Relaxed structures from a DFT study of interstitial H in amorphous InGaZnO4 (cooled at 270 K/ps)

They can include metastable forms and reference structures, such as a clean host or a free molecule. Learned potentials proposed many of the starting structures, and made any amorphous part.

A periodic cell (Ga24HIn24O96Zn24, charge +1), relaxed in r2SCAN:
169
Lattice="13.0541 0 0 0 13.0541 0 0 0 13.0541" pbc="T T T"
O 9.702 1.998 0.289
O 11.151 4.278 0.274
O 4.347 11.795 0.272
O 9.994 11.793 0.439
In 4.742 6.896 0.541
O 9.425 8.257 0.614
O 7.183 10.358 0.637
Zn 6.634 4.511 0.945
Zn 8.018 6.972 0.933
O 0.329 12.167 1.036
In 2.517 12.648 0.998
O 0.032 2.468 1.07
Zn 3.73 3.426 1.061
O 8.64 5.101 1.155
O 2.162 9.937 1.161
Zn 9.424 0.334 1.334
Ga 11.22 2.638 1.254
O 4.744 9.172 1.278
In 9.116 10.168 1.364
Ga 0.395 10.1 1.579
Zn 6.654 1.67 1.733
O 3.056 1.569 1.783
O 6.378 6.355 1.835
Zn 12.136 6.93 1.796
In 5.552 11.066 1.946
O 5.628 3.279 2.035
O 0.436 5.226 2.049
O 3.099 6.983 1.999
Ga 3.161 8.832 2.233
O 5.783 0.092 2.512
O 11.105 0.666 2.481
O 12.889 8.554 2.462
O 8.305 1.182 2.686
In 1.439 2.496 2.695
Zn 9.635 4.82 2.731
Ga 12.602 12.738 2.65
O 2.865 4.165 2.766
Ga 2.024 5.815 2.872
O 3.239 12.016 2.866
O 10.914 3.309 2.991
O 11.04 6.193 3.218
O 10.058 10.026 3.166
O 0.068 11.052 3.319
Zn 4.108 0.663 3.401
O 6.901 10.876 3.601
O 0.732 0.633 3.746
Zn 4.651 3.801 3.666
Ga 6.73 6.271 3.664
In 12.458 4.761 3.922
O 8.405 5.713 3.998
O 3.385 8.988 3.984
In 9.959 1.559 4.088
In 11.963 9.323 4.136
Zn 1.808 11.966 4.101
In 7.095 13.023 4.191
O 6.402 7.964 4.28
O 5.187 5.533 4.399
O 1.059 6.243 4.425
O 3.991 2.206 4.641
O 0.767 3.217 4.614
Ga 9.46 10.859 4.68
O 9.116 12.653 4.663
Ga 6.729 9.632 4.962
O 9.264 3.278 5.128
In 4.494 7.546 5.15
In 9.965 6.466 5.156
O 5.211 12.831 5.321
Zn 13.042 1.557 5.413
O 6.919 1.909 5.373
H 10.07 3.741 5.468
Zn 2.415 9.702 5.484
O 10.928 8.227 5.565
O 0.498 9.081 5.638
O 11.137 10.901 5.575
O 11.33 4.878 5.702
O 8.337 9.939 5.81
O 11.227 1.421 5.916
Ga 1.234 7.328 5.91
O 2.451 11.563 5.87
In 2.541 3.061 6.033
O 5.232 9.656 6.035
Ga 5.312 1.436 6.173
Ga 7.854 3.183 6.313
O 3.15 5.037 6.302
O 2.879 8.014 6.391
Zn 5.014 4.901 6.461
Zn 4.511 11.476 6.483
Zn 10.726 12.569 6.462
O 1.362 1.294 6.847
O 6.821 4.569 6.784
Zn 9.56 8.786 6.87
Zn 12.384 10.124 6.895
O 9.015 6.931 6.955
O 5.333 6.879 7.087
Zn 1.251 12.406 7.138
O 4.302 2.594 7.225
O 9.246 0.405 7.29
In 12.476 4.755 7.38
O 0.725 6.469 7.46
O 12.328 12.148 7.644
Ga 10.339 1.844 7.814
O 1.26 3.741 7.821
In 7.258 6.438 7.804
O 6.057 0.703 7.869
O 8.938 3.119 7.874
In 4.874 8.746 8.018
Zn 2.445 5.416 8.055
O 4.59 10.845 8.333
Zn 7.754 12.984 8.263
O 11.706 3.044 8.409
Ga 1.241 2.075 8.604
O 12.692 9.244 8.595
O 9.75 9.726 8.597
O 6.909 8.435 8.739
O 1.797 11.688 8.782
In 4.772 1.705 9.098
Zn 12.929 7.265 9.101
O 11.84 5.694 9.187
O 3.212 8.433 9.186
Ga 8.054 9.719 9.357
O 7.342 11.433 9.375
Ga 12.094 12.846 9.37
O 10.585 0.857 9.473
Ga 8.443 3.693 9.548
O 7.453 5.226 9.526
In 1.709 9.783 9.528
Ga 11.252 9.794 9.645
O 2.773 1.85 9.654
O 0.432 0.921 9.821
Ga 5.524 11.36 9.788
O 2.956 5.444 9.876
Ga 11.651 4.084 10.012
O 7.999 2.035 10.376
In 2.47 12.783 10.393
O 4.719 12.92 10.442
O 11.773 11.362 10.452
Zn 2.846 7.192 10.61
O 0.904 8.022 10.632
O 5.21 2.981 10.66
O 9.969 3.745 10.759
O 11.19 8.498 10.978
O 12.968 3.659 11.176
Zn 7.261 6.05 11.231
O 8.406 9.262 11.155
O 5.482 10.129 11.218
In 10.01 1.584 11.324
In 3.543 4.088 11.265
O 2.272 10.822 11.267
Ga 6.742 2.617 11.616
O 9.209 6.278 11.677
Ga 9.644 8.02 11.836
O 11.846 0.755 12.048
In 0.609 1.866 12.046
Ga 12.78 8.284 12.023
O 7.508 4.192 12.183
O 3.51 7.824 12.237
Ga 6.826 9.325 12.185
Zn 5.218 0.058 12.316
O 2.168 0.562 12.252
O 6.607 7.459 12.428
In 3.655 9.887 12.458
In 11.872 11.801 12.54
Ga 9.483 4.649 12.578
O 2.107 3.632 12.708
O 6.449 1.333 12.861
In 0.193 4.726 13.029
O 4.669 4.847 12.95
O 12.623 6.761 12.978
O 12.524 9.833 13.009

A periodic cell (Ga24HIn24O96Zn24, charge +1), relaxed in HSE06:
169
Lattice="13.0541 0 0 0 13.0541 0 0 0 13.0541" pbc="T T T"
O 9.73 1.999 0.287
O 11.147 4.299 0.277
O 4.341 11.804 0.288
O 10.007 11.785 0.447
In 4.75 6.918 0.55
O 9.422 8.274 0.61
O 7.195 10.364 0.649
Zn 8.022 6.977 0.928
Zn 6.628 4.53 0.952
O 0.32 12.158 1.039
In 2.51 12.666 0.996
O 0.028 2.477 1.061
Zn 3.723 3.437 1.06
O 8.638 5.107 1.152
O 2.158 9.924 1.165
Zn 9.453 0.344 1.339
Ga 11.221 2.667 1.257
O 4.745 9.19 1.284
In 9.126 10.173 1.363
Ga 0.394 10.107 1.574
Zn 6.653 1.67 1.736
O 3.035 1.582 1.764
O 6.378 6.371 1.842
Zn 12.152 6.925 1.796
In 5.562 11.076 1.942
O 5.626 3.284 2.028
O 0.434 5.222 2.039
O 3.097 6.991 1.994
Ga 3.165 8.836 2.233
O 12.843 8.579 2.449
O 5.779 0.094 2.521
O 11.105 0.659 2.504
Ga 12.601 12.734 2.65
O 8.305 1.178 2.688
In 1.432 2.5 2.685
Zn 9.635 4.834 2.731
O 2.857 4.167 2.752
Ga 2.022 5.812 2.853
O 3.214 12.049 2.858
O 10.907 3.309 2.992
O 11.051 6.182 3.223
O 10.035 10.049 3.17
O 0.062 11.052 3.319
Zn 4.1 0.688 3.382
O 6.87 10.89 3.606
O 0.728 0.641 3.729
Zn 4.644 3.812 3.658
Ga 6.732 6.287 3.669
In 12.461 4.76 3.921
O 8.407 5.732 4.002
O 3.394 9.006 3.976
In 9.947 1.555 4.088
In 11.94 9.333 4.128
Zn 1.8 11.978 4.103
In 7.085 13.027 4.192
O 6.406 7.979 4.274
O 5.183 5.555 4.395
O 1.059 6.229 4.405
O 3.987 2.216 4.63
O 0.77 3.219 4.593
Ga 9.454 10.874 4.69
O 9.092 12.659 4.665
Ga 6.725 9.644 4.956
O 9.266 3.273 5.14
In 4.508 7.588 5.145
In 9.973 6.46 5.158
Zn 13.037 1.568 5.392
O 6.918 1.911 5.383
O 5.234 12.827 5.353
H 10.07 3.734 5.469
O 10.888 8.241 5.532
Zn 2.377 9.671 5.47
O 0.472 9.043 5.628
O 11.13 10.899 5.575
O 11.345 4.888 5.702
O 8.324 9.951 5.806
O 11.223 1.418 5.898
Ga 1.228 7.295 5.897
O 2.432 11.531 5.867
In 2.555 3.025 6.032
O 5.232 9.644 6.035
Ga 5.338 1.415 6.207
Ga 7.845 3.19 6.315
O 3.151 4.981 6.329
Zn 5.018 4.95 6.437
O 2.869 7.978 6.353
Zn 4.488 11.454 6.469
Zn 10.762 12.577 6.463
O 1.357 1.278 6.823
O 6.814 4.573 6.786
O 9.008 6.919 6.945
Zn 9.529 8.779 6.859
Zn 12.373 10.098 6.889
O 5.355 6.902 7.075
O 4.274 2.518 7.235
Zn 1.259 12.395 7.156
O 9.274 0.381 7.308
In 12.469 4.739 7.386
O 0.721 6.442 7.448
O 12.333 12.136 7.659
Ga 10.317 1.842 7.826
O 1.237 3.706 7.83
In 7.263 6.43 7.803
O 6.1 0.738 7.907
O 8.904 3.096 7.885
In 4.903 8.752 8.024
Zn 2.425 5.37 8.067
O 4.629 10.84 8.331
Zn 7.774 12.971 8.276
O 11.656 3.062 8.405
Ga 1.259 2.032 8.585
O 12.692 9.241 8.599
O 9.752 9.7 8.603
O 6.919 8.426 8.746
O 1.806 11.675 8.798
In 4.776 1.694 9.116
Zn 12.938 7.264 9.088
O 11.86 5.684 9.19
O 3.223 8.448 9.157
Ga 8.062 9.709 9.365
O 7.353 11.419 9.386
Ga 12.078 12.847 9.377
O 10.576 0.867 9.49
O 7.461 5.232 9.524
In 1.724 9.779 9.533
O 2.777 1.751 9.615
Ga 8.44 3.695 9.556
Ga 11.255 9.787 9.646
O 0.409 0.928 9.807
Ga 5.538 11.353 9.796
O 2.977 5.454 9.881
Ga 11.646 4.082 10.013
O 8.004 2.054 10.404
In 2.483 12.765 10.4
O 11.75 11.36 10.452
O 4.732 12.906 10.452
Zn 2.871 7.218 10.594
O 0.915 8.03 10.622
O 5.184 2.975 10.679
O 9.966 3.754 10.765
O 11.196 8.498 10.986
O 12.942 3.645 11.195
Zn 7.27 6.055 11.233
O 8.408 9.259 11.16
O 5.496 10.144 11.241
In 10.018 1.599 11.33
In 3.568 4.145 11.293
O 2.31 10.808 11.258
Ga 6.733 2.627 11.623
O 9.211 6.29 11.687
Ga 9.65 8.028 11.84
O 11.841 0.737 12.035
In 0.587 1.856 12.035
Ga 12.793 8.281 12.016
O 2.119 0.538 12.246
O 7.498 4.201 12.188
O 3.549 7.838 12.227
Ga 6.837 9.333 12.198
Zn 5.239 0.042 12.318
O 6.615 7.471 12.438
In 3.666 9.893 12.474
In 11.869 11.793 12.535
Ga 9.482 4.662 12.579
O 2.111 3.653 12.685
O 6.449 1.34 12.86
In 0.194 4.722 13.024
O 4.671 4.88 12.961
O 12.657 6.76 12.972
O 12.553 9.839 12.986

A periodic cell (Ga24HIn24O96Zn24, charge -1), relaxed in r2SCAN:
169
Lattice="13.0541 0 0 0 13.0541 0 0 0 13.0541" pbc="T T T"
O 9.804 2.133 0.311
O 11.197 4.378 0.256
O 4.381 11.842 0.294
In 4.78 6.948 0.532
O 10.092 11.777 0.537
O 7.251 10.292 0.643
O 9.648 8.156 0.727
Zn 6.706 4.636 1.016
In 2.551 12.744 0.979
O 0.052 2.428 1.078
Zn 3.801 3.449 1.098
O 0.371 12.195 1.059
O 2.215 9.969 1.205
Zn 9.504 0.41 1.299
Ga 11.28 2.769 1.255
O 4.771 9.209 1.306
In 9.193 10.104 1.332
O 8.742 4.828 1.352
Ga 0.458 10.183 1.616
Zn 6.693 1.709 1.694
O 3.094 1.646 1.782
O 6.341 6.377 1.795
Zn 12.342 7.007 1.811
Zn 9.385 6.624 1.913
In 5.634 11.079 1.914
O 0.459 5.243 2.041
O 3.111 7.008 2.017
O 5.69 3.318 2.061
Ga 3.198 8.847 2.281
O 5.794 0.119 2.47
O 12.964 8.647 2.511
O 11.079 0.622 2.565
O 8.325 1.208 2.655
In 1.446 2.554 2.693
Ga 12.623 12.791 2.658
O 2.891 4.199 2.801
Ga 2.039 5.844 2.889
O 3.177 12.09 2.866
O 11.034 3.307 3.02
Zn 9.178 4.212 3.102
O 11.018 6.353 3.09
O 10.017 9.969 3.199
Zn 4.124 0.658 3.436
O 0.068 11.118 3.363
Ga 6.66 6.427 3.574
O 6.868 10.902 3.639
O 0.739 0.704 3.749
Zn 4.695 3.82 3.671
O 8.464 6.11 3.728
In 12.397 4.808 3.855
O 3.397 8.921 4.043
In 9.968 1.551 4.138
Zn 1.797 12.025 4.15
In 7.08 0.02 4.169
In 11.957 9.383 4.159
O 5.266 5.509 4.43
O 1.05 6.319 4.412
O 6.247 8.002 4.389
O 0.773 3.291 4.613
O 3.981 2.252 4.675
Ga 9.391 10.854 4.672
O 9.072 12.652 4.674
O 9.098 3.363 4.79
Ga 6.626 9.673 5.012
In 9.995 6.478 5.144
In 4.385 7.356 5.236
O 5.135 12.89 5.234
Zn 13.008 1.64 5.389
O 6.915 1.888 5.417
Zn 2.519 9.745 5.533
O 10.955 8.243 5.576
O 11.056 10.9 5.601
O 11.464 5.078 5.671
O 0.513 9.179 5.655
O 8.28 9.932 5.814
O 11.197 1.427 5.939
Ga 1.162 7.409 5.907
O 2.478 11.605 5.902
In 2.542 3.157 6.018
Ga 5.276 1.477 6.15
O 5.192 9.808 6.139
Ga 7.925 3.253 6.168
O 3.203 5.138 6.267
O 2.831 8.027 6.444
Zn 10.655 12.556 6.505
Zn 5.066 4.78 6.561
Zn 4.573 11.645 6.628
O 6.926 4.642 6.738
O 1.357 1.33 6.766
O 8.986 6.973 6.894
Zn 9.563 8.822 6.853
Zn 12.38 10.178 6.919
Zn 1.264 12.444 7.131
O 4.492 2.811 7.225
O 5.285 6.88 7.173
O 9.185 0.416 7.311
In 12.49 4.785 7.392
O 0.705 6.519 7.471
O 12.327 12.169 7.587
O 8.986 3.154 7.746
O 5.848 0.482 7.769
Ga 10.357 1.853 7.78
O 1.331 3.773 7.808
In 7.25 6.505 7.804
Zn 2.458 5.545 8.011
In 4.864 8.809 8.036
Zn 7.644 12.966 8.18
O 11.712 3.088 8.345
Ga 1.312 2.066 8.536
O 4.476 10.898 8.456
O 12.641 9.232 8.597
O 9.738 9.707 8.628
O 6.899 8.48 8.735
O 1.578 11.735 8.852
In 4.99 1.811 9.121
Zn 12.871 7.26 9.128
O 11.798 5.668 9.223
O 3.195 8.468 9.185
O 2.917 1.577 9.291
O 7.332 11.406 9.349
Ga 12.204 12.851 9.341
O 10.724 0.892 9.38
Ga 8.316 3.698 9.385
Ga 8.063 9.702 9.423
O 7.504 5.33 9.525
In 1.696 9.818 9.525
Ga 11.233 9.783 9.684
O 0.469 1.025 9.816
Ga 5.539 11.373 9.847
O 7.236 2.28 9.886
O 2.869 5.55 9.863
Ga 11.512 4.011 9.993
In 2.585 12.804 10.344
O 11.8 11.366 10.437
O 4.824 12.967 10.486
Zn 2.834 7.287 10.645
O 0.884 8.077 10.612
O 9.803 3.51 10.682
O 4.878 2.963 10.855
O 11.166 8.498 11.044
O 12.868 3.658 11.15
O 8.439 9.153 11.216
O 2.358 10.859 11.238
In 9.962 1.306 11.327
Zn 7.33 6.065 11.299
O 5.518 10.159 11.279
H 8.621 0.227 11.448
In 3.442 4.312 11.35
Ga 6.567 2.736 11.566
O 9.275 6.129 11.773
Ga 9.657 7.876 11.942
O 11.88 0.721 12.034
In 0.584 1.889 12.009
Ga 12.796 8.341 12.025
O 2.178 0.603 12.205
O 7.473 4.187 12.24
O 6.393 7.448 12.216
Ga 6.825 9.232 12.211
Zn 5.281 0.1 12.346
O 3.41 7.865 12.316
In 3.677 9.924 12.495
In 11.915 11.796 12.539
Ga 9.438 4.435 12.649
O 2.007 3.687 12.696
O 6.465 1.434 12.832
In 0.184 4.788 12.957
O 4.593 4.888 13.01
O 12.747 6.828 12.988
O 12.601 9.871 13.029

A periodic cell (Ga24HIn24O96Zn24, charge -1), relaxed in r2SCAN:
169
Lattice="13.0541 0 0 0 13.0541 0 0 0 13.0541" pbc="T T T"
O 9.777 2.18 0.307
O 11.259 4.371 0.252
O 4.362 11.827 0.274
In 4.759 6.888 0.474
O 7.236 10.281 0.635
O 9.659 8.158 0.739
O 10.122 11.75 0.656
Zn 6.735 4.603 0.999
O 0.345 12.194 1.047
In 2.533 12.697 0.994
O 0.058 2.418 1.086
Zn 3.801 3.442 1.068
O 2.199 9.992 1.176
Zn 9.493 0.427 1.276
Ga 11.281 2.763 1.262
O 4.761 9.209 1.265
O 8.781 4.831 1.357
In 9.159 10.086 1.369
Ga 0.435 10.177 1.589
Zn 6.667 1.699 1.688
O 6.323 6.34 1.746
O 3.094 1.617 1.769
Zn 12.37 6.983 1.786
Zn 9.422 6.616 1.912
In 5.617 11.071 1.901
O 0.479 5.229 2.033
O 3.117 7.001 1.997
O 5.691 3.324 2.062
Ga 3.186 8.844 2.224
O 5.789 0.108 2.472
O 11.087 0.677 2.535
O 12.978 8.63 2.489
O 8.314 1.217 2.643
Ga 12.596 12.783 2.646
In 1.466 2.533 2.693
O 2.905 4.188 2.777
Ga 2.06 5.829 2.882
O 3.197 12.075 2.874
O 11.026 3.324 3.024
Zn 9.158 4.199 3.113
O 11.048 6.38 3.102
O 9.995 9.906 3.228
O 0.041 11.101 3.34
Zn 4.122 0.674 3.408
Ga 6.664 6.422 3.517
O 6.895 10.916 3.608
O 0.73 0.679 3.745
Zn 4.695 3.834 3.67
O 8.465 6.099 3.718
In 12.41 4.798 3.846
O 3.37 8.988 3.985
In 9.968 1.556 4.133
In 11.948 9.337 4.135
Zn 1.782 12.011 4.119
In 7.091 0.015 4.16
O 6.304 8.052 4.242
O 5.249 5.566 4.408
O 1.059 6.286 4.398
O 3.995 2.237 4.638
O 0.782 3.266 4.606
O 9.096 12.649 4.641
Ga 9.424 10.855 4.684
O 9.081 3.354 4.807
Ga 6.68 9.682 4.971
In 10.002 6.478 5.131
In 4.462 7.537 5.179
O 5.162 12.839 5.279
Zn 13.023 1.622 5.388
O 6.906 1.867 5.411
Zn 2.407 9.72 5.476
O 10.927 8.26 5.602
O 0.482 9.106 5.64
O 11.098 10.916 5.577
O 11.465 5.072 5.66
O 8.291 9.959 5.829
O 11.211 1.427 5.934
Ga 1.199 7.347 5.902
O 2.435 11.578 5.878
In 2.544 3.091 6.026
O 5.2 9.691 6.062
Ga 5.29 1.426 6.173
Ga 7.907 3.227 6.188
O 3.179 5.072 6.284
O 2.847 8.026 6.398
Zn 5.043 4.889 6.458
Zn 4.496 11.52 6.522
Zn 10.683 12.557 6.5
O 1.33 1.304 6.825
O 6.849 4.564 6.783
O 8.955 6.934 6.869
Zn 9.507 8.787 6.872
Zn 12.323 10.095 6.901
O 5.332 6.892 7.107
Zn 1.204 12.416 7.128
O 4.337 2.643 7.214
O 9.196 0.425 7.272
In 12.484 4.764 7.376
O 0.723 6.491 7.469
O 12.304 12.127 7.643
O 5.955 0.587 7.85
Ga 10.359 1.858 7.767
O 9.012 3.18 7.751
O 1.293 3.756 7.798
In 7.255 6.437 7.83
Zn 2.45 5.462 8.03
In 4.905 8.773 8.041
Zn 7.715 13.005 8.271
O 11.768 3.032 8.366
O 4.588 10.861 8.367
Ga 1.204 2.082 8.583
O 12.648 9.218 8.597
O 9.733 9.682 8.63
O 6.931 8.447 8.741
O 1.783 11.678 8.756
In 4.794 1.731 9.091
Zn 12.892 7.236 9.118
O 11.819 5.645 9.208
O 3.24 8.445 9.197
O 10.623 0.901 9.398
Ga 8.446 3.69 9.447
Ga 8.064 9.697 9.443
O 7.356 11.416 9.388
Ga 12.073 12.839 9.372
O 7.55 5.278 9.548
In 1.715 9.783 9.504
O 2.769 1.802 9.571
Ga 11.231 9.748 9.684
O 0.435 0.895 9.804
Ga 5.54 11.38 9.814
O 2.887 5.488 9.871
Ga 11.6 3.999 10.011
O 7.731 2.129 10.146
O 11.743 11.341 10.45
In 2.463 12.797 10.361
O 4.72 12.944 10.444
O 5.121 3.07 10.615
Zn 2.85 7.225 10.633
O 0.899 8.05 10.592
O 9.925 3.574 10.731
O 11.175 8.462 11.036
O 12.987 3.636 11.12
O 8.44 9.153 11.232
O 2.292 10.834 11.238
In 9.811 1.322 11.314
In 3.47 4.131 11.262
Zn 7.345 6.038 11.323
O 5.509 10.164 11.25
Ga 6.669 2.704 11.546
O 9.283 6.134 11.8
H 8.796 13.022 11.75
O 11.818 0.726 12.016
In 0.551 1.843 12.045
Ga 9.662 7.879 11.955
Ga 12.815 8.328 12.01
O 2.157 0.574 12.233
O 6.371 7.441 12.178
Ga 6.806 9.225 12.203
Zn 5.201 0.105 12.31
O 7.518 4.175 12.256
O 3.388 7.856 12.302
In 3.663 9.914 12.458
In 11.86 11.801 12.544
O 2.066 3.627 12.703
Ga 9.492 4.429 12.658
O 6.341 1.459 12.828
O 4.604 4.83 12.92
In 0.252 4.763 12.953
O 12.801 6.809 12.97
O 12.586 9.864 13.003

A periodic cell (Ga24HIn24O96Zn24, charge -1), relaxed in HSE06:
169
Lattice="13.0541 0 0 0 13.0541 0 0 0 13.0541" pbc="T T T"
O 11.192 4.386 0.246
O 9.846 2.101 0.32
O 4.382 11.839 0.299
In 4.779 6.923 0.512
O 10.108 11.749 0.534
O 9.643 8.154 0.731
O 7.263 10.281 0.651
Zn 6.729 4.624 1.027
In 2.553 12.745 0.973
O 0.044 2.409 1.079
Zn 3.835 3.434 1.113
O 0.368 12.174 1.063
O 2.219 9.946 1.2
Zn 9.54 0.393 1.315
Ga 11.285 2.794 1.253
O 8.757 4.812 1.348
O 4.781 9.216 1.294
In 9.198 10.097 1.335
Ga 0.467 10.171 1.605
Zn 6.697 1.691 1.698
O 3.084 1.647 1.758
O 6.325 6.358 1.787
Zn 12.36 6.984 1.806
Zn 9.39 6.61 1.913
In 5.642 11.075 1.904
O 0.461 5.223 2.02
O 3.113 7 2
O 5.707 3.317 2.077
Ga 3.215 8.833 2.261
O 5.795 0.107 2.478
O 12.923 8.65 2.488
O 11.075 0.566 2.619
O 8.329 1.18 2.655
In 1.446 2.54 2.677
Ga 12.63 12.766 2.664
O 2.891 4.183 2.781
O 3.171 12.108 2.849
Ga 2.046 5.822 2.86
O 11.046 3.292 3.021
Zn 9.206 4.2 3.109
O 11.022 6.323 3.081
O 10.012 9.993 3.196
Zn 4.129 0.663 3.429
O 0.084 11.094 3.36
Ga 6.662 6.412 3.56
O 6.848 10.909 3.632
O 0.746 0.691 3.736
Zn 4.689 3.833 3.68
O 8.464 6.083 3.725
In 12.411 4.79 3.847
O 3.412 8.947 4.016
In 9.959 1.517 4.149
In 11.947 9.376 4.143
Zn 1.804 12.019 4.136
In 7.074 0.009 4.167
O 6.298 8.013 4.332
O 5.245 5.546 4.427
O 1.051 6.285 4.376
O 0.784 3.27 4.59
O 3.988 2.244 4.666
Ga 9.413 10.862 4.685
O 9.049 12.645 4.689
O 9.098 3.323 4.79
Ga 6.655 9.672 4.989
In 10.006 6.471 5.126
In 4.451 7.459 5.224
O 5.143 12.866 5.263
Zn 13.018 1.628 5.374
O 6.911 1.865 5.411
O 10.902 8.26 5.532
Zn 2.441 9.688 5.497
O 0.482 9.099 5.641
O 11.081 10.901 5.593
O 11.487 5.097 5.658
O 8.286 9.943 5.808
O 11.208 1.409 5.936
Ga 1.176 7.334 5.889
O 2.457 11.549 5.885
In 2.553 3.105 6.02
O 5.204 9.719 6.108
Ga 5.296 1.441 6.178
Ga 7.912 3.234 6.158
O 3.181 5.063 6.299
O 2.828 7.978 6.391
Zn 5.051 4.804 6.534
Zn 10.713 12.548 6.52
Zn 4.536 11.555 6.566
O 6.908 4.621 6.719
O 1.371 1.3 6.757
Zn 9.527 8.796 6.848
O 8.979 6.942 6.865
Zn 12.375 10.128 6.91
O 5.315 6.885 7.147
Zn 1.279 12.418 7.144
O 4.476 2.756 7.226
O 9.225 0.37 7.332
In 12.471 4.764 7.391
O 0.703 6.474 7.46
O 12.353 12.133 7.623
O 8.946 3.115 7.747
O 5.899 0.508 7.803
Ga 10.338 1.841 7.78
O 1.29 3.722 7.808
In 7.262 6.469 7.788
Zn 2.429 5.464 8.032
In 4.912 8.785 8.051
Zn 7.672 12.945 8.2
O 11.656 3.1 8.334
O 4.571 10.861 8.415
Ga 1.327 2.023 8.529
O 12.646 9.216 8.601
O 9.744 9.667 8.634
O 6.928 8.448 8.739
O 1.69 11.692 8.829
In 4.983 1.797 9.124
Zn 12.883 7.244 9.111
O 11.807 5.653 9.22
O 3.22 8.467 9.162
O 2.918 1.558 9.314
O 10.719 0.911 9.399
Ga 8.308 3.678 9.39
Ga 8.077 9.68 9.436
O 7.361 11.385 9.374
Ga 12.171 12.847 9.359
O 7.512 5.318 9.51
In 1.722 9.798 9.534
Ga 11.241 9.764 9.683
O 0.474 0.983 9.794
Ga 5.562 11.362 9.841
O 7.236 2.278 9.913
O 2.879 5.529 9.876
Ga 11.493 4.001 9.985
O 11.786 11.35 10.437
In 2.584 12.785 10.354
O 4.818 12.938 10.48
Zn 2.863 7.283 10.622
O 0.897 8.068 10.598
O 9.791 3.513 10.691
O 4.877 2.966 10.838
O 11.175 8.49 11.052
O 12.822 3.621 11.155
O 8.439 9.14 11.227
O 2.379 10.838 11.236
In 9.974 1.303 11.346
Zn 7.333 6.064 11.283
O 5.53 10.16 11.286
In 3.426 4.28 11.351
H 8.629 0.233 11.475
Ga 6.556 2.741 11.572
O 9.272 6.139 11.769
Ga 9.665 7.88 11.949
O 11.893 0.681 12.003
In 0.57 1.874 12.011
Ga 12.813 8.327 12.013
O 2.145 0.573 12.202
O 7.468 4.19 12.242
O 6.395 7.441 12.217
Ga 6.825 9.224 12.221
Zn 5.292 0.081 12.331
O 3.442 7.866 12.297
In 3.689 9.918 12.498
In 11.918 11.772 12.537
O 1.964 3.669 12.649
Ga 9.437 4.455 12.634
O 6.437 1.444 12.835
In 0.175 4.78 12.93
O 4.558 4.873 13
O 12.771 6.815 12.974
O 12.636 9.863 13.004
